Relaxed structures: P3121 Te(10-10) on Pnnm OsSb2(010)

3 cells of Te(10-10) on 4 of OsSb2(010), with [0001] along [100]; the film is strained by +0.0% and −3.7% in the plane and +2.2% along its normal. The learned potential PET-MAD placed the film on the substrate, for up to three pairs of terminations. DFT then relaxed up to 6 Å on each side of the interface, with the rest of the substrate held and the rest of the film rigid, and the same atoms of each slab alone.

The interface (Os28Sb56Te54), relaxed in r2SCAN+rVV10:
138
Lattice="0 5.95 0 -12.9023 0 0 0 0 60.48" pbc="T T F"
Sb -11.293 4.148 7.373
Sb -8.068 4.148 7.373
Sb -4.842 4.148 7.373
Sb -1.617 4.148 7.373
Os -9.679 5.864 8.609
Os -6.453 5.864 8.609
Os -3.227 5.864 8.609
Os -0.002 5.864 8.609
Sb -11.291 1.901 9.328
Sb -8.066 1.901 9.328
Sb -4.84 1.901 9.328
Sb -1.615 1.901 9.328
Sb -9.679 4.85 10.904
Sb -6.453 4.85 10.904
Sb -3.227 4.85 10.904
Sb -0.002 4.85 10.904
Os -11.293 2.957 11.807
Os -8.067 2.957 11.807
Os -4.841 2.957 11.807
Os -1.616 2.957 11.807
Sb -9.677 1.079 12.761
Sb -6.451 1.079 12.761
Sb -3.226 1.079 12.761
Sb 0 1.079 12.761
Sb -11.29 4.054 14.216
Sb -8.064 4.054 14.216
Sb -4.838 4.054 14.216
Sb -1.613 4.054 14.216
Os -9.677 0 15.165
Os -6.451 0 15.165
Os -3.226 0 15.165
Os 0 0 15.165
Sb -11.29 1.896 16.113
Sb -8.064 1.896 16.113
Sb -4.838 1.896 16.113
Sb -1.613 1.896 16.113
Sb -9.677 4.871 17.568
Sb -6.451 4.871 17.568
Sb -3.226 4.871 17.568
Sb 0 4.871 17.568
Os -11.29 2.975 18.516
Os -8.064 2.975 18.516
Os -4.838 2.975 18.516
Os -1.613 2.975 18.516
Sb -9.677 1.079 19.464
Sb -6.451 1.079 19.464
Sb -3.226 1.079 19.464
Sb 0 1.079 19.464
Sb -11.29 4.054 20.92
Sb -8.064 4.054 20.92
Sb -4.838 4.054 20.92
Sb -1.613 4.054 20.92
Os -9.677 0 21.868
Os -6.451 0 21.868
Os -3.226 0 21.868
Os 0 0 21.868
Sb -11.29 1.896 22.816
Sb -8.064 1.896 22.816
Sb -4.838 1.896 22.816
Sb -1.613 1.896 22.816
Sb -9.677 4.871 24.271
Sb -6.451 4.871 24.271
Sb -3.226 4.871 24.271
Sb 0 4.871 24.271
Os -1.603 2.975 25.148
Os -11.288 2.984 25.2
Os -4.832 2.982 25.238
Os -8.05 2.98 25.302
Sb -3.185 1.091 26.123
Sb -12.897 1.089 26.156
Sb -9.722 1.075 26.215
Sb -6.414 1.079 26.22
Sb -1.57 4.096 27.462
Sb -11.386 4.032 27.602
Sb -4.69 4.144 27.587
Sb -8.052 4.244 27.762
Os -3.048 0.079 28.492
Os -0.12 0.07 28.53
Os -9.985 5.915 28.66
Os -6.098 5.949 28.714
Sb -8.083 1.639 29.269
Sb -4.623 1.938 29.407
Sb -1.558 2.093 29.429
Sb -11.384 1.961 29.567
Te -1.659 5.081 30.654
Te -10.322 4.759 30.988
Te -6.171 4.86 31.074
Te -8.361 2.598 32.04
Te -4.005 2.584 32.178
Te -12.675 2.8 32.565
Te -9.952 0.641 33.238
Te -1.499 0.804 33.161
Te -5.762 0.685 33.291
Te -12.196 4.513 35.052
Te -7.845 4.639 35.094
Te -3.575 4.574 35.174
Te -10.401 2.574 36.202
Te -6.1 2.574 36.202
Te -1.8 2.574 36.202
Te -12.146 0.585 37.237
Te -7.845 0.585 37.237
Te -3.544 0.585 37.237
Te -10.008 4.56 39.127
Te -5.707 4.56 39.127
Te -1.407 4.56 39.127
Te -12.552 2.574 40.157
Te -8.251 2.574 40.157
Te -3.95 2.574 40.157
Te -9.995 0.585 41.192
Te -5.695 0.585 41.192
Te -1.394 0.585 41.192
Te -12.159 4.56 43.082
Te -7.858 4.56 43.082
Te -3.557 4.56 43.082
Te -10.401 2.574 44.113
Te -6.1 2.574 44.113
Te -1.8 2.574 44.113
Te -12.146 0.585 45.147
Te -7.845 0.585 45.147
Te -3.544 0.585 45.147
Te -10.008 4.56 47.037
Te -5.707 4.56 47.037
Te -1.407 4.56 47.037
Te -12.552 2.574 48.068
Te -8.251 2.574 48.068
Te -3.95 2.574 48.068
Te -9.982 0.548 49.097
Te -5.681 0.548 49.097
Te -1.381 0.548 49.097
Te -12.115 4.354 51.074
Te -7.814 4.354 51.074
Te -3.514 4.354 51.074
Te -10.354 2.359 52.183
Te -6.053 2.359 52.183
Te -1.753 2.359 52.183
Te -12.069 0.339 53.124
Te -7.768 0.339 53.124
Te -3.467 0.339 53.124

The strained slab of P3121 Te(10-10) alone (Te54), relaxed in r2SCAN+rVV10:
54
Lattice="0 5.95 0 -12.9023 0 0 0 0 35.84" pbc="T T F"
Te -5.472 4.65 6.994
Te -9.774 4.651 6.994
Te -1.171 4.65 6.994
Te -12.35 2.629 7.952
Te -8.05 2.63 7.952
Te -3.748 2.628 7.952
Te -9.817 0.635 9.011
Te -5.516 0.635 9.011
Te -1.215 0.635 9.011
Te -11.985 4.476 10.96
Te -7.685 4.476 10.96
Te -3.384 4.476 10.96
Te -10.25 2.449 11.99
Te -5.95 2.449 11.99
Te -1.649 2.449 11.99
Te -11.995 0.46 13.024
Te -7.694 0.46 13.024
Te -3.393 0.46 13.024
Te -9.857 4.435 14.914
Te -5.557 4.435 14.914
Te -1.256 4.435 14.914
Te -12.401 2.449 15.945
Te -8.1 2.449 15.945
Te -3.799 2.449 15.945
Te -9.845 0.46 16.98
Te -5.544 0.46 16.98
Te -1.243 0.46 16.98
Te -12.008 4.435 18.87
Te -7.707 4.435 18.87
Te -3.406 4.435 18.87
Te -10.25 2.449 19.9
Te -5.95 2.449 19.9
Te -1.649 2.449 19.9
Te -11.995 0.46 20.935
Te -7.694 0.46 20.935
Te -3.393 0.46 20.935
Te -9.857 4.435 22.825
Te -5.557 4.435 22.825
Te -1.256 4.435 22.825
Te -12.401 2.449 23.855
Te -8.1 2.449 23.855
Te -3.799 2.449 23.855
Te -9.831 0.423 24.884
Te -5.53 0.423 24.884
Te -1.23 0.423 24.884
Te -11.964 4.229 26.862
Te -7.663 4.229 26.862
Te -3.363 4.229 26.862
Te -10.203 2.234 27.97
Te -5.903 2.234 27.97
Te -1.602 2.234 27.97
Te -11.918 0.215 28.912
Te -7.617 0.215 28.912
Te -3.316 0.215 28.912
